Crystal record: Tl2SCl6 (Fm-3m)

Tl2SCl6 was built from Cs2SCl6 (Fm-3m; itself a constructed crystal) by replacing Cs by Tl.

We optimised the atoms and lattice with plane-wave PBEsol in VASP, keeping the symmetry. We then ran the hybrid HSE06 (VASP) on the result. For comparison we relaxed it with the machine-learned potential PET-OMAD-S.

Computing times, on virtual CPUs of a shared Intel Xeon server
Method | k-points | One run
PBEsol (VASP) | 5×5×5 | not given
r2SCAN (GPAW) | 5×5×5 | 3.3 min on 2 CPUs
HSE06 (VASP) | 3×3×3 | not given
DD-r2SCANH (VASP) | 3×3×3 | not given
PET-OMAD-S | n/a | under 1 s on 1 CPU
One run is the wall time to compute the 9-atom cell from scratch, at fixed geometry with those k-points, plus any analysis of its bands, orbitals and charges, which differs between methods. One run of DD-r2SCANH (VASP) leaves out the run for its permittivity.

Spin-orbit coupling is left out of the properties listed below, though the crystal holds Tl. The formation energy's elemental references include the S8 molecule.

The crystal is cubic (Fm-3m). Its primitive cell in extended XYZ format, in Å:
9
Lattice="0 4.809 4.809 4.809 0 4.809 4.809 4.809 0" pbc="T T T"
S 0 0 0
Cl 2.309 4.809 4.809
Cl 7.309 4.809 4.809
Cl 4.809 2.309 4.809
Cl 4.809 7.309 4.809
Cl 4.809 4.809 2.309
Cl 4.809 4.809 7.309
Tl 2.404 2.404 2.404
Tl 7.213 7.213 7.213

Property | PBEsol | HSE06 | PET-OMAD-S
Band gap (eV) | 1.94 | 2.71 | n/a
Formation energy (eV/atom) | −0.610 | n/a | −0.604
Volume per atom (Å³) | 24.71 | n/a | 24.65
Bulk modulus (GPa) | 20 | n/a | 20
Harmonic-mean electron mass (m_e) | 0.507 | n/a | n/a

In PBEsol the gap is indirect; the valence edge is mainly Cl p; the conduction edge is mainly S p and Cl p. AK13 in the program VASP disagrees on the harmonic-mean electron mass, giving 0.920 m_e. Local-orbital vdW-DF-C09 in the program SIESTA disagrees on the formation energy, giving −1.068 eV/atom.

At 0 K, PBEsol finds no imaginary vibration at the zone centre.